Relaxed structures: Ag2HgGeTe4

Biaxial strain was applied to Ag2HgGeTe4 in the (001) plane. Positive strain is tensile. The atoms and the rest of the lattice relaxed, so that the only stress is the imposed one.

Ag2HgGeTe4 (I-4), relaxed in LDA (VASP):
{"group": "I-4", "cell": {"a": 6.26, "c": 12.409}, "sites": [["Ag", "2a", 0, 0, 0], ["Ag", "2d", 0, 0.5, 0.75], ["Ge", "2c", 0, 0.5, 0.25], ["Hg", "2b", 0, 0, 0.5], ["Te", "8g", 0.2361, 0.2504, 0.1296]]}

Ag2HgGeTe4 (I-4), relaxed in SG4 (VASP):
{"group": "I-4", "cell": {"a": 6.325, "c": 12.479}, "sites": [["Ag", "2a", 0, 0, 0], ["Ag", "2d", 0, 0.5, 0.75], ["Ge", "2c", 0, 0.5, 0.25], ["Hg", "2b", 0, 0, 0.5], ["Te", "8g", 0.2348, 0.2527, 0.13]]}

Ag2HgGeTe4 (I-4), -1.5% biaxial strain in the (001) plane, relaxed in r2SCAN (our DFT code):
{"group": "I-4", "cell": {"a": 6.325, "c": 12.808}, "sites": [["Ag", "2a", 0, 0, 0], ["Ag", "2d", 0, 0.5, 0.75], ["Ge", "2c", 0, 0.5, 0.25], ["Hg", "2b", 0, 0, 0.5], ["Te", "8g", 0.2332, 0.2566, 0.1309]]}

Ag2HgGeTe4 (I-4), -1.5% biaxial strain in the (001) plane, relaxed in PBEsol (our DFT code):
{"group": "I-4", "cell": {"a": 6.233, "c": 12.77}, "sites": [["Ag", "2a", 0, 0, 0], ["Ag", "2d", 0, 0.5, 0.75], ["Ge", "2c", 0, 0.5, 0.25], ["Hg", "2b", 0, 0, 0.5], ["Te", "8g", 0.2357, 0.2515, 0.1301]]}

Ag2HgGeTe4 (I-4), -1.5% biaxial strain in the (001) plane, relaxed in LDA (VASP):
{"group": "I-4", "cell": {"a": 6.166, "c": 12.677}, "sites": [["Ag", "2a", 0, 0, 0], ["Ag", "2d", 0, 0.5, 0.75], ["Ge", "2c", 0, 0.5, 0.25], ["Hg", "2b", 0, 0, 0.5], ["Te", "8g", 0.2364, 0.2496, 0.1298]]}

Ag2HgGeTe4 (I-4), -1.5% biaxial strain in the (001) plane, relaxed in SG4 (VASP):
{"group": "I-4", "cell": {"a": 6.231, "c": 12.751}, "sites": [["Ag", "2a", 0, 0, 0], ["Ag", "2d", 0, 0.5, 0.75], ["Ge", "2c", 0, 0.5, 0.25], ["Hg", "2b", 0, 0, 0.5], ["Te", "8g", 0.2352, 0.2517, 0.1303]]}

Ag2HgGeTe4 (I-4), -1.5% biaxial strain in the (001) plane, relaxed in r2SCAN+D3(BJ)+SOC (our DFT code):
{"group": "I-4", "cell": {"a": 6.281, "c": 12.732}, "sites": [["Ag", "2a", 0, 0, 0], ["Ag", "2d", 0, 0.5, 0.75], ["Ge", "2c", 0, 0.5, 0.25], ["Hg", "2b", 0, 0, 0.5], ["Te", "8g", 0.2349, 0.2559, 0.1303]]}

Ag2HgGeTe4 (I-4), -1.5% biaxial strain in the (001) plane, relaxed in HSE06 (VASP):
{"group": "I-4", "cell": {"a": 6.338, "c": 12.781}, "sites": [["Ag", "2a", 0, 0, 0], ["Ag", "2d", 0, 0.5, 0.75], ["Ge", "2c", 0, 0.5, 0.25], ["Hg", "2b", 0, 0, 0.5], ["Te", "8g", 0.2327, 0.2593, 0.1311]]}

Ag2HgGeTe4 (I-4), -0.75% biaxial strain in the (001) plane, relaxed in r2SCAN (our DFT code):
{"group": "I-4", "cell": {"a": 6.373, "c": 12.676}, "sites": [["Ag", "2a", 0, 0, 0], ["Ag", "2d", 0, 0.5, 0.75], ["Ge", "2c", 0, 0.5, 0.25], ["Hg", "2b", 0, 0, 0.5], ["Te", "8g", 0.2329, 0.2572, 0.1308]]}

Ag2HgGeTe4 (I-4), -0.75% biaxial strain in the (001) plane, relaxed in PBEsol (our DFT code):
{"group": "I-4", "cell": {"a": 6.28, "c": 12.637}, "sites": [["Ag", "2a", 0, 0, 0], ["Ag", "2d", 0, 0.5, 0.75], ["Ge", "2c", 0, 0.5, 0.25], ["Hg", "2b", 0, 0, 0.5], ["Te", "8g", 0.2355, 0.252, 0.1299]]}

Ag2HgGeTe4 (I-4), -0.75% biaxial strain in the (001) plane, relaxed in LDA (VASP):
{"group": "I-4", "cell": {"a": 6.213, "c": 12.544}, "sites": [["Ag", "2a", 0, 0, 0], ["Ag", "2d", 0, 0.5, 0.75], ["Ge", "2c", 0, 0.5, 0.25], ["Hg", "2b", 0, 0, 0.5], ["Te", "8g", 0.2362, 0.25, 0.1297]]}

Ag2HgGeTe4 (I-4), -0.75% biaxial strain in the (001) plane, relaxed in SG4 (VASP):
{"group": "I-4", "cell": {"a": 6.278, "c": 12.617}, "sites": [["Ag", "2a", 0, 0, 0], ["Ag", "2d", 0, 0.5, 0.75], ["Ge", "2c", 0, 0.5, 0.25], ["Hg", "2b", 0, 0, 0.5], ["Te", "8g", 0.235, 0.2522, 0.1302]]}

Ag2HgGeTe4 (I-4), -0.75% biaxial strain in the (001) plane, relaxed in r2SCAN+D3(BJ)+SOC (our DFT code):
{"group": "I-4", "cell": {"a": 6.329, "c": 12.597}, "sites": [["Ag", "2a", 0, 0, 0], ["Ag", "2d", 0, 0.5, 0.75], ["Ge", "2c", 0, 0.5, 0.25], ["Hg", "2b", 0, 0, 0.5], ["Te", "8g", 0.2346, 0.2565, 0.1302]]}

Ag2HgGeTe4 (I-4), -0.75% biaxial strain in the (001) plane, relaxed in HSE06 (VASP):
{"group": "I-4", "cell": {"a": 6.386, "c": 12.657}, "sites": [["Ag", "2a", 0, 0, 0], ["Ag", "2d", 0, 0.5, 0.75], ["Ge", "2c", 0, 0.5, 0.25], ["Hg", "2b", 0, 0, 0.5], ["Te", "8g", 0.2324, 0.26, 0.131]]}

Ag2HgGeTe4 (I-4), +0.75% biaxial strain in the (001) plane, relaxed in r2SCAN (our DFT code):
{"group": "I-4", "cell": {"a": 6.47, "c": 12.41}, "sites": [["Ag", "2a", 0, 0, 0], ["Ag", "2d", 0, 0.5, 0.75], ["Ge", "2c", 0, 0.5, 0.25], ["Hg", "2b", 0, 0, 0.5], ["Te", "8g", 0.2323, 0.2583, 0.1305]]}

Ag2HgGeTe4 (I-4), +0.75% biaxial strain in the (001) plane, relaxed in PBEsol (our DFT code):
{"group": "I-4", "cell": {"a": 6.375, "c": 12.363}, "sites": [["Ag", "2a", 0, 0, 0], ["Ag", "2d", 0, 0.5, 0.75], ["Ge", "2c", 0, 0.5, 0.25], ["Hg", "2b", 0, 0, 0.5], ["Te", "8g", 0.2351, 0.253, 0.1297]]}

Ag2HgGeTe4 (I-4), +0.75% biaxial strain in the (001) plane, relaxed in LDA (VASP):
{"group": "I-4", "cell": {"a": 6.307, "c": 12.27}, "sites": [["Ag", "2a", 0, 0, 0], ["Ag", "2d", 0, 0.5, 0.75], ["Ge", "2c", 0, 0.5, 0.25], ["Hg", "2b", 0, 0, 0.5], ["Te", "8g", 0.2359, 0.2509, 0.1295]]}

Ag2HgGeTe4 (I-4), +0.75% biaxial strain in the (001) plane, relaxed in SG4 (VASP):
{"group": "I-4", "cell": {"a": 6.373, "c": 12.341}, "sites": [["Ag", "2a", 0, 0, 0], ["Ag", "2d", 0, 0.5, 0.75], ["Ge", "2c", 0, 0.5, 0.25], ["Hg", "2b", 0, 0, 0.5], ["Te", "8g", 0.2346, 0.2532, 0.1299]]}

Ag2HgGeTe4 (I-4), +0.75% biaxial strain in the (001) plane, relaxed in r2SCAN+D3(BJ)+SOC (our DFT code):
{"group": "I-4", "cell": {"a": 6.424, "c": 12.322}, "sites": [["Ag", "2a", 0, 0, 0], ["Ag", "2d", 0, 0.5, 0.75], ["Ge", "2c", 0, 0.5, 0.25], ["Hg", "2b", 0, 0, 0.5], ["Te", "8g", 0.2341, 0.2576, 0.1299]]}

Ag2HgGeTe4 (I-4), +0.75% biaxial strain in the (001) plane, relaxed in HSE06 (VASP):
{"group": "I-4", "cell": {"a": 6.483, "c": 12.403}, "sites": [["Ag", "2a", 0, 0, 0], ["Ag", "2d", 0, 0.5, 0.75], ["Ge", "2c", 0, 0.5, 0.25], ["Hg", "2b", 0, 0, 0.5], ["Te", "8g", 0.2317, 0.2613, 0.1307]]}

Ag2HgGeTe4 (I-4), +1.5% biaxial strain in the (001) plane, relaxed in r2SCAN (our DFT code):
{"group": "I-4", "cell": {"a": 6.518, "c": 12.275}, "sites": [["Ag", "2a", 0, 0, 0], ["Ag", "2d", 0, 0.5, 0.75], ["Ge", "2c", 0, 0.5, 0.25], ["Hg", "2b", 0, 0, 0.5], ["Te", "8g", 0.2321, 0.2589, 0.1304]]}

Ag2HgGeTe4 (I-4), +1.5% biaxial strain in the (001) plane, relaxed in PBEsol (our DFT code):
{"group": "I-4", "cell": {"a": 6.422, "c": 12.226}, "sites": [["Ag", "2a", 0, 0, 0], ["Ag", "2d", 0, 0.5, 0.75], ["Ge", "2c", 0, 0.5, 0.25], ["Hg", "2b", 0, 0, 0.5], ["Te", "8g", 0.2349, 0.2535, 0.1296]]}

Ag2HgGeTe4 (I-4), +1.5% biaxial strain in the (001) plane, relaxed in LDA (VASP):
{"group": "I-4", "cell": {"a": 6.354, "c": 12.133}, "sites": [["Ag", "2a", 0, 0, 0], ["Ag", "2d", 0, 0.5, 0.75], ["Ge", "2c", 0, 0.5, 0.25], ["Hg", "2b", 0, 0, 0.5], ["Te", "8g", 0.2358, 0.2513, 0.1294]]}

Ag2HgGeTe4 (I-4), +1.5% biaxial strain in the (001) plane, relaxed in SG4 (VASP):
{"group": "I-4", "cell": {"a": 6.42, "c": 12.201}, "sites": [["Ag", "2a", 0, 0, 0], ["Ag", "2d", 0, 0.5, 0.75], ["Ge", "2c", 0, 0.5, 0.25], ["Hg", "2b", 0, 0, 0.5], ["Te", "8g", 0.2344, 0.2537, 0.1298]]}

Ag2HgGeTe4 (I-4), +1.5% biaxial strain in the (001) plane, relaxed in r2SCAN+D3(BJ)+SOC (our DFT code):
{"group": "I-4", "cell": {"a": 6.472, "c": 12.181}, "sites": [["Ag", "2a", 0, 0, 0], ["Ag", "2d", 0, 0.5, 0.75], ["Ge", "2c", 0, 0.5, 0.25], ["Hg", "2b", 0, 0, 0.5], ["Te", "8g", 0.2339, 0.2581, 0.1298]]}

Ag2HgGeTe4 (I-4), +1.5% biaxial strain in the (001) plane, relaxed in HSE06 (VASP):
{"group": "I-4", "cell": {"a": 6.531, "c": 12.276}, "sites": [["Ag", "2a", 0, 0, 0], ["Ag", "2d", 0, 0.5, 0.75], ["Ge", "2c", 0, 0.5, 0.25], ["Hg", "2b", 0, 0, 0.5], ["Te", "8g", 0.2314, 0.262, 0.1305]]}

Ag2HgGeTe4 (I-4), +1.5% biaxial strain in the (001) plane, other dimensions held, relaxed in r2SCAN (our DFT code):
{"group": "I-4", "cell": {"a": 6.518, "c": 12.545}, "sites": [["Ag", "2a", 0, 0, 0], ["Ag", "2d", 0, 0.5, 0.75], ["Ge", "2c", 0, 0.5, 0.25], ["Hg", "2b", 0, 0, 0.5], ["Te", "8g", 0.2318, 0.2592, 0.1306]]}

Ag2HgGeTe4 (I-4), +1.5% biaxial strain in the (001) plane, other dimensions held, relaxed in PBEsol (our DFT code):
{"group": "I-4", "cell": {"a": 6.422, "c": 12.502}, "sites": [["Ag", "2a", 0, 0, 0], ["Ag", "2d", 0, 0.5, 0.75], ["Ge", "2c", 0, 0.5, 0.25], ["Hg", "2b", 0, 0, 0.5], ["Te", "8g", 0.2347, 0.2535, 0.1298]]}

Ag2HgGeTe4 (I-4), +1.5% biaxial strain in the (001) plane, other dimensions held, relaxed in LDA (VASP):
{"group": "I-4", "cell": {"a": 6.354, "c": 12.41}, "sites": [["Ag", "2a", 0, 0, 0], ["Ag", "2d", 0, 0.5, 0.75], ["Ge", "2c", 0, 0.5, 0.25], ["Hg", "2b", 0, 0, 0.5], ["Te", "8g", 0.2356, 0.2512, 0.1295]]}

Ag2HgGeTe4 (I-4), +1.5% biaxial strain in the (001) plane, other dimensions held, relaxed in SG4 (VASP):
{"group": "I-4", "cell": {"a": 6.42, "c": 12.479}, "sites": [["Ag", "2a", 0, 0, 0], ["Ag", "2d", 0, 0.5, 0.75], ["Ge", "2c", 0, 0.5, 0.25], ["Hg", "2b", 0, 0, 0.5], ["Te", "8g", 0.2342, 0.2538, 0.13]]}

Ag2HgGeTe4 (I-4), +1.5% biaxial strain in the (001) plane, other dimensions held, relaxed in r2SCAN+D3(BJ)+SOC (our DFT code):
{"group": "I-4", "cell": {"a": 6.472, "c": 12.459}, "sites": [["Ag", "2a", 0, 0, 0], ["Ag", "2d", 0, 0.5, 0.75], ["Ge", "2c", 0, 0.5, 0.25], ["Hg", "2b", 0, 0, 0.5], ["Te", "8g", 0.2337, 0.2584, 0.13]]}

Ag2HgGeTe4 (I-4), +1.5% biaxial strain in the (001) plane, other dimensions held, relaxed in HSE06 (VASP):
{"group": "I-4", "cell": {"a": 6.531, "c": 12.53}, "sites": [["Ag", "2a", 0, 0, 0], ["Ag", "2d", 0, 0.5, 0.75], ["Ge", "2c", 0, 0.5, 0.25], ["Hg", "2b", 0, 0, 0.5], ["Te", "8g", 0.2312, 0.2626, 0.1308]]}
